Relaxed surfaces of Zr2PbO6 (P21/c)

Miller indices refer to the conventional cell with roughly a = 15.7 Å, b = 5.2 Å, c = 5.4 Å, beta = 98.1°. A slab's termination, or an adsorbate's site, needn't be the most stable one. Unless it was free, the lattice is the bulk crystal's, which may come from another functional.

A (31-1) slab with H added as an adsorbate (1 H, 72 O, 12 Pb and 24 Zr atoms, net moment 1 μB), relaxed in r2SCAN with the first 36 atoms held:
109
Lattice="7.549 0 0 2.6209 18.3895 0 0 0 23.9554" pbc="T T F"
O 3.145 3.67 6.266
O 6.872 10.276 6.252
O 2.515 16.163 6.356
O 1.848 6.545 6.625
O 5.926 6.959 6.588
O 2.474 0.689 6.778
O 6.133 0.445 6.876
O 5.489 12.898 6.888
O 1.87 13.117 6.858
Pb 3.814 5.455 7.148
O 0.526 3.547 7.249
O 4.071 9.958 7.182
Zr 3.26 17.762 7.236
O 5.69 4.323 7.259
Pb 7.496 5.671 7.311
Zr 7.48 11.809 7.305
O 5.059 16.651 7.349
O 7.491 16.062 7.434
O 1.734 10.755 7.522
Zr 3.52 12.079 7.511
Zr 6.754 18.044 7.487
Pb 5.911 8.894 7.556
Zr 6.38 2.352 7.715
Zr 2.346 2.57 7.731
Pb 2.293 8.702 7.656
Zr 5.768 14.773 7.81
Zr 9.286 15.02 7.788
O 4.405 1.785 8.272
O 3.843 7.325 8.264
O 7.9 8.062 8.279
O 0.532 1.302 8.429
O 3.79 14.176 8.357
O 7.453 13.708 8.483
O 2.85 4.412 8.771
O 6.463 10.788 8.755
O 2.511 16.816 8.826
O 7.171 5.637 9.449
O 3.377 11.944 9.487
O 6.468 17.975 9.477
O 6.33 2.759 9.799
O 5.768 8.435 9.852
O 2.417 9.03 9.872
O 5.726 15.173 9.905
O 2.467 2.242 10.022
O 9.372 14.705 10.072
Zr 4.545 1.449 10.359
Pb 7.826 7.546 10.4
Zr 3.883 13.813 10.466
O 6.269 0.324 10.573
Zr 0.528 1.595 10.586
Pb 3.921 7.63 10.594
O 4.523 5.564 10.688
O 2.039 6.401 10.695
O 8.131 11.987 10.71
Zr 7.468 13.963 10.7
Zr 2.687 4.393 10.773
Pb 6.199 10.724 10.833
O 5.643 12.834 10.773
Zr 9.641 16.801 10.834
O 3.897 18.066 10.857
Zr 6.266 4.558 10.989
Pb 2.319 10.84 11.092
Zr 5.613 16.941 11.08
O 0.771 3.691 11.374
O 7.829 9.348 11.527
O 7.704 16.126 11.454
O 4.444 3.223 11.552
O 4.295 9.949 11.628
O 3.826 15.639 11.651
O 3.707 0.409 11.974
O 6.785 6.429 11.966
O 2.998 12.777 12.011
O 7.643 1.58 12.621
O 3.608 7.587 12.694
O 7.325 13.973 12.783
O 2.687 4.672 12.971
O 6.338 11.021 12.955
O 9.608 17.133 12.982
O 6.363 4.209 13.096
O 5.777 16.609 13.182
O 2.192 10.414 13.29
Zr 0.873 3.381 13.649
Zr 4.382 3.62 13.638
Zr 7.883 15.883 13.63
Zr 3.787 16.048 13.724
Zr 6.618 6.308 13.938
Pb 4.183 9.466 13.874
Pb 7.781 9.69 13.855
Zr 3.405 0.349 13.953
O 2.664 2.321 14.009
O 8.375 7.641 13.969
O 5.094 1.731 14.116
Zr 6.9 0.647 14.215
Zr 2.628 6.577 14.164
O 6.02 8.404 14.231
Pb 2.642 12.722 14.208
O 4.528 14.131 14.243
Pb 6.215 12.788 14.26
O 9.636 14.987 14.279
O 8.28 5.266 14.597
O 4.649 5.482 14.562
O 4.03 17.947 14.566
O 7.682 17.678 14.687
O 4.409 11.419 14.808
O 7.65 2.232 15.095
O 7.825 11.577 15.072
O 3.246 8.105 15.216
O 7.083 14.685 15.266
H 6.681 15.011 16.075

A (31-1) slab with H added as an adsorbate (1 H, 72 O, 12 Pb and 24 Zr atoms, net moment 0.8 μB), relaxed in r2SCAN with the first 36 atoms held:
109
Lattice="7.549 0 0 2.6209 18.3895 0 0 0 23.9554" pbc="T T F"
O 3.145 3.67 6.266
O 6.872 10.276 6.252
O 2.515 16.163 6.356
O 1.848 6.545 6.625
O 5.926 6.959 6.588
O 2.474 0.689 6.778
O 6.133 0.445 6.876
O 5.489 12.898 6.888
O 1.87 13.117 6.858
Pb 3.814 5.455 7.148
O 0.526 3.547 7.249
O 4.071 9.958 7.182
Zr 3.26 17.762 7.236
O 5.69 4.323 7.259
Pb 7.496 5.671 7.311
Zr 7.48 11.809 7.305
O 5.059 16.651 7.349
O 7.491 16.062 7.434
O 1.734 10.755 7.522
Zr 3.52 12.079 7.511
Zr 6.754 18.044 7.487
Pb 5.911 8.894 7.556
Zr 6.38 2.352 7.715
Zr 2.346 2.57 7.731
Pb 2.293 8.702 7.656
Zr 5.768 14.773 7.81
Zr 9.286 15.02 7.788
O 4.405 1.785 8.272
O 3.843 7.325 8.264
O 7.9 8.062 8.279
O 0.532 1.302 8.429
O 3.79 14.176 8.357
O 7.453 13.708 8.483
O 2.85 4.412 8.771
O 6.463 10.788 8.755
O 2.511 16.816 8.826
O 7.151 5.611 9.449
O 3.398 11.96 9.497
O 6.458 17.974 9.473
O 6.324 2.753 9.8
O 5.757 8.446 9.895
O 2.48 9.057 9.91
O 5.715 15.162 9.899
O 2.463 2.241 10.023
O 9.381 14.702 10.065
Zr 4.541 1.438 10.357
Pb 7.791 7.502 10.386
Zr 3.9 13.849 10.444
O 6.265 0.321 10.566
Zr 0.525 1.583 10.589
Pb 3.922 7.581 10.584
O 4.516 5.533 10.695
O 2.028 6.392 10.679
O 8.13 11.966 10.706
Zr 7.476 13.997 10.684
Zr 2.673 4.373 10.769
O 5.636 12.846 10.838
Zr 9.622 16.799 10.845
Pb 6.238 10.769 10.872
O 3.894 18.071 10.865
Zr 6.266 4.527 10.996
Pb 2.36 10.858 11.104
Zr 5.617 16.945 11.086
O 0.763 3.683 11.377
O 7.689 16.138 11.431
O 7.824 9.323 11.539
O 4.438 3.204 11.555
O 3.821 15.65 11.636
O 4.397 10.085 11.787
O 3.704 0.409 11.976
O 6.776 6.398 11.979
O 2.948 12.817 11.997
O 7.622 1.573 12.621
O 3.604 7.608 12.692
O 7.346 13.98 12.704
O 2.692 4.666 12.97
O 9.606 17.133 12.992
O 6.352 4.182 13.106
O 5.757 16.62 13.183
O 6.628 11.114 13.255
O 2.191 10.504 13.381
Zr 4.373 3.58 13.63
Zr 0.869 3.344 13.669
Pb 7.871 9.469 13.724
Zr 7.831 15.822 13.723
Zr 3.757 16.102 13.715
O 8.436 7.479 13.943
Zr 3.409 0.329 13.964
O 2.662 2.307 14.013
Zr 6.629 6.22 13.955
Pb 4.225 9.48 13.965
O 5.087 1.723 14.114
Pb 2.79 12.796 14.116
Zr 6.886 0.624 14.217
Zr 2.728 6.528 14.157
O 6.056 8.337 14.249
O 4.485 14.17 14.16
Pb 6.281 12.961 14.303
O 9.649 14.932 14.251
O 8.266 5.184 14.645
O 4.646 5.457 14.576
O 4.018 17.974 14.575
O 7.685 17.69 14.693
O 4.422 11.517 14.798
O 7.638 2.209 15.106
O 3.261 8.101 15.243
O 7.043 14.701 15.219
O 8.587 12.4 15.299
H 8.449 13.259 15.748

A (31-1) slab with H added as an adsorbate (1 H, 72 O, 12 Pb and 24 Zr atoms, net moment 1 μB), relaxed in r2SCAN with the first 36 atoms held:
109
Lattice="7.549 0 0 2.6209 18.3895 0 0 0 23.9554" pbc="T T F"
O 3.145 3.67 6.266
O 6.872 10.276 6.252
O 2.515 16.163 6.356
O 1.848 6.545 6.625
O 5.926 6.959 6.588
O 2.474 0.689 6.778
O 6.133 0.445 6.876
O 5.489 12.898 6.888
O 1.87 13.117 6.858
Pb 3.814 5.455 7.148
O 0.526 3.547 7.249
O 4.071 9.958 7.182
Zr 3.26 17.762 7.236
O 5.69 4.323 7.259
Pb 7.496 5.671 7.311
Zr 7.48 11.809 7.305
O 5.059 16.651 7.349
O 7.491 16.062 7.434
O 1.734 10.755 7.522
Zr 3.52 12.079 7.511
Zr 6.754 18.044 7.487
Pb 5.911 8.894 7.556
Zr 6.38 2.352 7.715
Zr 2.346 2.57 7.731
Pb 2.293 8.702 7.656
Zr 5.768 14.773 7.81
Zr 9.286 15.02 7.788
O 4.405 1.785 8.272
O 3.843 7.325 8.264
O 7.9 8.062 8.279
O 0.532 1.302 8.429
O 3.79 14.176 8.357
O 7.453 13.708 8.483
O 2.85 4.412 8.771
O 6.463 10.788 8.755
O 2.511 16.816 8.826
O 7.201 5.625 9.449
O 3.337 11.969 9.485
O 6.442 17.976 9.477
O 6.329 2.762 9.801
O 5.799 8.421 9.841
O 2.469 9.049 9.877
O 5.703 15.179 9.901
O 2.459 2.243 10.021
O 9.359 14.71 10.079
Zr 4.535 1.446 10.362
Pb 7.842 7.534 10.397
O 6.25 0.317 10.546
Zr 3.884 13.837 10.471
Zr 0.516 1.597 10.591
O 4.542 5.548 10.645
Pb 3.955 7.613 10.565
O 2.068 6.417 10.7
O 5.634 12.807 10.678
Zr 7.441 13.984 10.678
Zr 2.693 4.388 10.775
Pb 6.269 10.742 10.842
O 8.15 11.995 10.778
Zr 9.6 16.794 10.857
O 3.867 18.074 10.889
Zr 6.275 4.555 10.986
Pb 2.376 10.859 11.088
Zr 5.582 16.947 11.083
O 0.781 3.704 11.382
O 7.88 9.345 11.528
O 7.654 16.099 11.475
O 4.436 3.222 11.558
O 4.39 9.981 11.613
O 3.803 15.648 11.659
O 3.698 0.411 11.976
O 6.801 6.436 11.962
O 3.071 12.789 12.05
O 7.565 1.62 12.606
O 3.766 7.585 12.673
O 7.082 13.949 12.692
O 2.721 4.735 12.962
O 6.408 10.937 13.039
O 9.527 17.201 12.989
O 6.344 4.234 13.092
O 5.682 16.645 13.194
O 2.334 10.41 13.26
Zr 4.372 3.645 13.639
Zr 0.849 3.395 13.662
Zr 7.717 15.812 13.689
Zr 3.688 16.195 13.74
Pb 4.364 9.541 13.812
Pb 7.946 9.628 13.832
Zr 6.66 6.306 13.941
O 8.482 7.592 13.918
Zr 3.368 0.374 13.956
O 2.637 2.361 13.982
O 9.537 14.899 13.961
O 5.042 1.757 14.14
Zr 2.772 6.624 14.135
Zr 6.832 0.678 14.203
O 6.142 8.412 14.29
Pb 2.614 12.738 14.255
Pb 6.427 12.702 14.339
O 8.271 5.256 14.612
O 4.667 5.508 14.594
O 3.958 18.063 14.553
O 7.609 17.68 14.685
O 4.533 11.643 14.751
O 8.132 11.536 14.998
O 4.318 14.687 14.959
O 7.604 2.267 15.087
O 3.343 8.237 15.138
O 6.926 14.587 15.17
H 5.242 14.795 15.299

A (31-1) slab with H added as an adsorbate (1 H, 72 O, 12 Pb and 24 Zr atoms, net moment 1 μB), relaxed in r2SCAN with the first 36 atoms held:
109
Lattice="7.549 0 0 2.6209 18.3895 0 0 0 23.9554" pbc="T T F"
O 3.145 3.67 6.266
O 6.872 10.276 6.252
O 2.515 16.163 6.356
O 1.848 6.545 6.625
O 5.926 6.959 6.588
O 2.474 0.689 6.778
O 6.133 0.445 6.876
O 5.489 12.898 6.888
O 1.87 13.117 6.858
Pb 3.814 5.455 7.148
O 0.526 3.547 7.249
O 4.071 9.958 7.182
Zr 3.26 17.762 7.236
O 5.69 4.323 7.259
Pb 7.496 5.671 7.311
Zr 7.48 11.809 7.305
O 5.059 16.651 7.349
O 7.491 16.062 7.434
O 1.734 10.755 7.522
Zr 3.52 12.079 7.511
Zr 6.754 18.044 7.487
Pb 5.911 8.894 7.556
Zr 6.38 2.352 7.715
Zr 2.346 2.57 7.731
Pb 2.293 8.702 7.656
Zr 5.768 14.773 7.81
Zr 9.286 15.02 7.788
O 4.405 1.785 8.272
O 3.843 7.325 8.264
O 7.9 8.062 8.279
O 0.532 1.302 8.429
O 3.79 14.176 8.357
O 7.453 13.708 8.483
O 2.85 4.412 8.771
O 6.463 10.788 8.755
O 2.511 16.816 8.826
O 7.217 5.618 9.465
O 3.361 11.958 9.485
O 6.458 17.982 9.475
O 6.331 2.764 9.804
O 5.801 8.381 9.826
O 2.391 9.011 9.899
O 5.71 15.176 9.896
O 2.468 2.245 10.02
O 9.378 14.702 10.076
Zr 4.545 1.439 10.361
Pb 7.844 7.555 10.399
Zr 3.884 13.834 10.462
O 6.267 0.323 10.57
Zr 0.529 1.583 10.589
Pb 3.952 7.631 10.583
O 4.536 5.559 10.698
O 8.122 11.981 10.743
Zr 7.459 14.011 10.685
Zr 2.697 4.378 10.764
O 2.06 6.415 10.784
O 5.631 12.84 10.759
Pb 6.25 10.778 10.855
Zr 9.622 16.794 10.857
O 3.89 18.07 10.866
Zr 6.288 4.555 10.989
Pb 2.34 10.845 11.064
Zr 5.615 16.943 11.087
O 0.788 3.684 11.39
O 7.682 16.143 11.426
O 4.39 9.951 11.542
O 4.44 3.219 11.559
O 7.78 9.352 11.585
O 3.822 15.635 11.648
O 3.704 0.414 11.977
O 6.807 6.44 11.984
O 2.985 12.758 12.012
O 7.617 1.572 12.622
O 3.675 7.633 12.729
O 7.271 13.975 12.692
O 2.718 4.687 12.976
O 9.62 17.107 13.006
O 6.365 4.209 13.101
O 2.33 10.311 13.208
O 6.273 11.013 13.156
O 5.742 16.621 13.181
Zr 4.409 3.596 13.639
Zr 0.86 3.332 13.669
Zr 7.795 15.801 13.738
Zr 3.764 16.047 13.729
Pb 4.355 9.582 13.783
Zr 6.659 6.299 13.94
Pb 7.896 9.703 13.852
Zr 3.4 0.336 13.96
O 2.664 2.324 13.993
Zr 2.661 6.496 14.029
O 8.482 7.623 14.006
O 5.093 1.742 14.127
Zr 6.891 0.599 14.212
Pb 2.665 12.732 14.165
O 4.45 14.096 14.2
O 9.618 14.876 14.213
O 6.065 8.376 14.336
Pb 6.304 12.926 14.346
O 0.754 5.241 14.579
O 4.655 5.51 14.567
O 4.01 17.957 14.578
O 7.684 17.705 14.673
O 8.279 11.828 14.797
O 4.288 11.446 14.902
O 7.639 2.207 15.1
O 7 14.739 15.205
O 3.333 8.023 15.37
H 4.102 7.825 15.916

A (31-1) slab with H added as an adsorbate (1 H, 72 O, 12 Pb and 24 Zr atoms, net moment 1 μB), relaxed in r2SCAN with the first 36 atoms held:
109
Lattice="7.549 0 0 2.6209 18.3895 0 0 0 23.9554" pbc="T T F"
O 3.145 3.67 6.266
O 6.872 10.276 6.252
O 2.515 16.163 6.356
O 1.848 6.545 6.625
O 5.926 6.959 6.588
O 2.474 0.689 6.778
O 6.133 0.445 6.876
O 5.489 12.898 6.888
O 1.87 13.117 6.858
Pb 3.814 5.455 7.148
O 0.526 3.547 7.249
O 4.071 9.958 7.182
Zr 3.26 17.762 7.236
O 5.69 4.323 7.259
Pb 7.496 5.671 7.311
Zr 7.48 11.809 7.305
O 5.059 16.651 7.349
O 7.491 16.062 7.434
O 1.734 10.755 7.522
Zr 3.52 12.079 7.511
Zr 6.754 18.044 7.487
Pb 5.911 8.894 7.556
Zr 6.38 2.352 7.715
Zr 2.346 2.57 7.731
Pb 2.293 8.702 7.656
Zr 5.768 14.773 7.81
Zr 9.286 15.02 7.788
O 4.405 1.785 8.272
O 3.843 7.325 8.264
O 7.9 8.062 8.279
O 0.532 1.302 8.429
O 3.79 14.176 8.357
O 7.453 13.708 8.483
O 2.85 4.412 8.771
O 6.463 10.788 8.755
O 2.511 16.816 8.826
O 7.176 5.635 9.45
O 3.375 11.946 9.486
O 6.465 17.974 9.478
O 6.331 2.759 9.799
O 5.77 8.436 9.852
O 2.419 9.03 9.871
O 5.724 15.173 9.906
O 2.468 2.241 10.022
O 9.372 14.707 10.073
Zr 4.545 1.447 10.36
Pb 7.829 7.546 10.4
Zr 3.885 13.817 10.467
O 6.269 0.324 10.576
Zr 0.529 1.594 10.587
Pb 3.923 7.63 10.593
O 4.526 5.564 10.684
O 2.042 6.403 10.698
O 8.126 11.985 10.71
Zr 7.468 13.964 10.694
Zr 2.689 4.392 10.774
Pb 6.201 10.723 10.834
O 5.639 12.832 10.775
Zr 9.642 16.799 10.835
O 3.897 18.065 10.859
Zr 6.268 4.557 10.989
Pb 2.319 10.841 11.087
Zr 5.614 16.939 11.087
O 0.773 3.692 11.374
O 7.833 9.351 11.527
O 7.703 16.132 11.453
O 4.445 3.225 11.551
O 4.298 9.956 11.625
O 3.826 15.638 11.659
O 3.705 0.409 11.977
O 6.786 6.432 11.965
O 2.985 12.778 12.006
O 7.643 1.581 12.619
O 3.623 7.589 12.694
O 7.321 13.981 12.765
O 2.691 4.677 12.971
O 6.338 11.015 12.961
O 9.608 17.111 12.983
O 6.366 4.211 13.095
O 5.781 16.608 13.195
O 2.202 10.417 13.29
Zr 0.875 3.384 13.649
Zr 4.385 3.624 13.638
Zr 7.881 15.887 13.634
Zr 3.783 16.048 13.739
Zr 6.625 6.311 13.938
Pb 4.199 9.47 13.875
Pb 7.793 9.694 13.852
Zr 3.41 0.354 13.957
O 2.664 2.324 14.007
O 8.387 7.642 13.962
O 5.095 1.74 14.116
Zr 6.904 0.648 14.215
Zr 2.638 6.581 14.162
O 6.034 8.407 14.238
Pb 2.647 12.714 14.204
Pb 6.219 12.798 14.246
O 4.532 14.123 14.188
O 9.626 15.007 14.365
O 8.285 5.269 14.598
O 4.656 5.488 14.561
O 4.023 17.955 14.558
O 7.7 17.695 14.674
O 4.419 11.424 14.81
O 7.853 11.623 15.048
O 7.648 2.236 15.094
O 3.256 8.112 15.215
O 7.027 14.709 15.285
H 7.635 14.544 16.013

A (31-1) slab (72 O, 12 Pb and 24 Zr atoms), relaxed in r2SCAN with the first 36 atoms held:
108
Lattice="7.549 0 0 2.6209 18.3895 0 0 0 23.9554" pbc="T T F"
O 3.145 3.67 6.266
O 6.872 10.276 6.252
O 2.515 16.163 6.356
O 1.848 6.545 6.625
O 5.926 6.959 6.588
O 2.474 0.689 6.778
O 6.133 0.445 6.876
O 5.489 12.898 6.888
O 1.87 13.117 6.858
Pb 3.814 5.455 7.148
O 0.526 3.547 7.249
O 4.071 9.958 7.182
Zr 3.26 17.762 7.236
O 5.69 4.323 7.259
Pb 7.496 5.671 7.311
Zr 7.48 11.809 7.305
O 5.059 16.651 7.349
O 7.491 16.062 7.434
O 1.734 10.755 7.522
Zr 3.52 12.079 7.511
Zr 6.754 18.044 7.487
Pb 5.911 8.894 7.556
Zr 6.38 2.352 7.715
Zr 2.346 2.57 7.731
Pb 2.293 8.702 7.656
Zr 5.768 14.773 7.81
Zr 9.286 15.02 7.788
O 4.405 1.785 8.272
O 3.843 7.325 8.264
O 7.9 8.062 8.279
O 0.532 1.302 8.429
O 3.79 14.176 8.357
O 7.453 13.708 8.483
O 2.85 4.412 8.771
O 6.463 10.788 8.755
O 2.511 16.816 8.826
O 7.189 5.624 9.45
O 3.379 11.955 9.486
O 6.466 17.977 9.474
O 6.333 2.756 9.799
O 5.774 8.405 9.822
O 2.413 9.027 9.901
O 5.715 15.169 9.896
O 2.47 2.244 10.021
O 9.385 14.699 10.071
Zr 4.545 1.444 10.362
Pb 7.817 7.541 10.398
Zr 3.888 13.841 10.459
O 6.269 0.324 10.59
Zr 0.533 1.589 10.591
Pb 3.943 7.615 10.594
O 4.531 5.549 10.672
O 2.045 6.416 10.718
O 8.118 11.972 10.732
Zr 7.471 14.004 10.673
Zr 2.692 4.385 10.776
O 5.633 12.84 10.779
Pb 6.218 10.774 10.857
Zr 9.632 16.8 10.859
O 3.895 18.065 10.859
Zr 6.275 4.548 10.99
Pb 2.345 10.847 11.052
Zr 5.619 16.945 11.086
O 0.779 3.689 11.378
O 7.694 16.144 11.428
O 7.748 9.36 11.548
O 4.449 3.219 11.553
O 4.386 9.982 11.627
O 3.831 15.633 11.65
O 3.697 0.411 11.975
O 6.784 6.434 11.964
O 2.974 12.765 11.999
O 7.657 1.572 12.624
O 3.694 7.6 12.695
O 7.314 13.977 12.679
O 2.709 4.679 12.967
O 9.633 17.085 13.02
O 6.374 4.212 13.094
O 2.26 10.327 13.171
O 6.319 11.064 13.185
O 5.759 16.603 13.177
Zr 4.396 3.615 13.64
Zr 0.879 3.369 13.662
Zr 7.819 15.819 13.719
Zr 3.786 16.035 13.735
Pb 7.867 9.687 13.794
Zr 6.643 6.309 13.94
O 8.427 7.634 13.93
Pb 4.248 9.492 13.894
Zr 3.411 0.345 13.961
O 2.673 2.326 14.018
O 5.106 1.736 14.098
Zr 2.68 6.578 14.148
Pb 2.667 12.717 14.138
Zr 6.905 0.626 14.213
O 4.474 14.063 14.19
O 9.639 14.84 14.2
O 6.089 8.43 14.266
Pb 6.352 12.934 14.302
O 8.294 5.271 14.593
O 4.674 5.49 14.562
O 4.031 17.942 14.573
O 7.691 17.699 14.67
O 8.313 11.844 14.826
O 4.233 11.427 14.863
O 7.649 2.225 15.094
O 3.29 8.11 15.2
O 7.019 14.72 15.184
